Relaxed crystal structures

GdTa3O9 (P21/m), relaxed in r2SCAN+rVV10:
{"group": "P2_1/m", "cell": {"a": 5.293, "b": 7.461, "c": 8.19, "beta": 92.43}, "sites": [["Gd", "2e", 0.0333, 0.25, 0.4352], ["Ta", "2a", 0, 0, 0], ["Ta", "4f", 0.4728, 0.0077, 0.699], ["O", "2e", 0.0987, 0.25, 0.9802], ["O", "2e", 0.3395, 0.25, 0.6569], ["O", "2e", 0.429, 0.25, 0.3106], ["O", "4f", 0.1483, 0.562, 0.7846], ["O", "4f", 0.2616, 0.5415, 0.4664], ["O", "4f", 0.3243, 0.5561, 0.1187]]}

ScV3O9 (C2/c), relaxed in r2SCAN+rVV10:
{"group": "C2/c", "cell": {"a": 14.218, "b": 7.114, "c": 10.162, "beta": 125.88}, "sites": [["Sc", "4c", 0.25, 0.25, 0], ["V", "4e", 0, 0.4714, 0.25], ["V", "8f", 0.1182, 0.1032, 0.1794], ["O", "4a", 0, 0, 0], ["O", "8f", 0.0727, 0.327, 0.196], ["O", "8f", 0.0961, 0.3952, 0.9058], ["O", "8f", 0.1559, 0.0285, 0.8375], ["O", "8f", 0.2295, 0.1263, 0.1689]]}

GdV3O9 (C2/c), relaxed in r2SCAN+rVV10:
{"group": "C2/c", "cell": {"a": 14.896, "b": 7.403, "c": 10.588, "beta": 125.86}, "sites": [["Gd", "4c", 0.25, 0.25, 0], ["V", "4e", 0, 0.4538, 0.25], ["V", "8f", 0.1098, 0.1017, 0.1741], ["O", "4a", 0, 0, 0], ["O", "8f", 0.0647, 0.3158, 0.1894], ["O", "8f", 0.0941, 0.418, 0.8969], ["O", "8f", 0.1449, 0.0255, 0.825], ["O", "8f", 0.2175, 0.1273, 0.168]]}

ScTa3O9 (C2/c), relaxed in r2SCAN+rVV10:
{"group": "C2/c", "cell": {"a": 14.877, "b": 7.22, "c": 9.804, "beta": 127.35}, "sites": [["Sc", "4c", 0.25, 0.25, 0], ["Ta", "4e", 0, 0.5203, 0.25], ["Ta", "8f", 0.1304, 0.1323, 0.1809], ["O", "4a", 0, 0, 0], ["O", "8f", 0.0862, 0.3608, 0.2229], ["O", "8f", 0.0912, 0.3312, 0.9372], ["O", "8f", 0.1723, 0.0038, 0.8645], ["O", "8f", 0.2619, 0.1431, 0.2047]]}

ScV3O9 (P21/m), relaxed in r2SCAN+rVV10:
{"group": "P2_1/m", "cell": {"a": 4.86, "b": 6.93, "c": 7.714, "beta": 92.03}, "sites": [["Sc", "2e", 0.0367, 0.25, 0.4315], ["V", "2a", 0, 0, 0], ["V", "4f", 0.4817, 0.0116, 0.6994], ["O", "2e", 0.1049, 0.25, 0.9789], ["O", "2e", 0.3212, 0.25, 0.6542], ["O", "2e", 0.4192, 0.25, 0.3055], ["O", "4f", 0.1439, 0.5655, 0.7869], ["O", "4f", 0.2513, 0.5491, 0.4585], ["O", "4f", 0.3374, 0.5625, 0.119]]}

ScTa3O9 (P21/m), relaxed in r2SCAN+rVV10:
{"group": "P2_1/m", "cell": {"a": 5.042, "b": 7.313, "c": 8.188, "beta": 92.61}, "sites": [["Sc", "2e", 0.0305, 0.25, 0.4349], ["Ta", "2a", 0, 0, 0], ["Ta", "4f", 0.4694, 0.0082, 0.6946], ["O", "2e", 0.1172, 0.25, 0.9733], ["O", "2e", 0.3088, 0.25, 0.644], ["O", "2e", 0.397, 0.25, 0.3142], ["O", "4f", 0.1371, 0.573, 0.7801], ["O", "4f", 0.2507, 0.555, 0.468], ["O", "4f", 0.3375, 0.5648, 0.1168]]}

GdV3O9 (P21/m), relaxed in r2SCAN+rVV10:
{"group": "P2_1/m", "cell": {"a": 5.095, "b": 7.072, "c": 7.771, "beta": 91.8}, "sites": [["Gd", "2e", 0.0332, 0.25, 0.4273], ["V", "2a", 0, 0, 0], ["V", "4f", 0.4874, 0.0124, 0.7047], ["O", "2e", 0.088, 0.25, 0.9873], ["O", "2e", 0.3478, 0.25, 0.6647], ["O", "2e", 0.453, 0.25, 0.3023], ["O", "4f", 0.1526, 0.5503, 0.793], ["O", "4f", 0.264, 0.5418, 0.4544], ["O", "4f", 0.3276, 0.5548, 0.1197]]}

GdTa3O9 (C2/c), relaxed in r2SCAN+rVV10:
{"group": "C2/c", "cell": {"a": 15.507, "b": 7.641, "c": 10.944, "beta": 126.05}, "sites": [["Gd", "4c", 0.25, 0.25, 0], ["Ta", "4e", 0, 0.4795, 0.25], ["Ta", "8f", 0.1172, 0.1094, 0.1774], ["O", "4a", 0, 0, 0], ["O", "8f", 0.0752, 0.3326, 0.2032], ["O", "8f", 0.0918, 0.3838, 0.9098], ["O", "8f", 0.1555, 0.0221, 0.8379], ["O", "8f", 0.2311, 0.127, 0.1729]]}

ScV3O9 (P21), relaxed in r2SCAN+rVV10:
{"group": "P2_1", "cell": {"a": 4.83, "b": 7.172, "c": 7.67, "beta": 92.77}, "sites": [["Sc", "2a", 0.0241, 0.25, 0.4303], ["V", "2a", 0.0132, 0.0258, -0.0137], ["V", "2a", 0.4663, 0.033, 0.6871], ["V", "2a", 0.4862, 0.5131, 0.7064], ["O", "2a", 0.1189, 0.2374, 0.9748], ["O", "2a", 0.321, 0.2474, 0.6531], ["O", "2a", 0.4038, 0.2421, 0.3028], ["O", "2a", 0.1536, 0.5626, 0.7882], ["O", "2a", 0.1408, 0.9295, 0.7856], ["O", "2a", 0.2534, 0.5462, 0.4622], ["O", "2a", 0.2571, 0.9471, 0.4665], ["O", "2a", 0.3358, 0.5559, 0.1248], ["O", "2a", 0.3268, 0.9326, 0.1195]]}
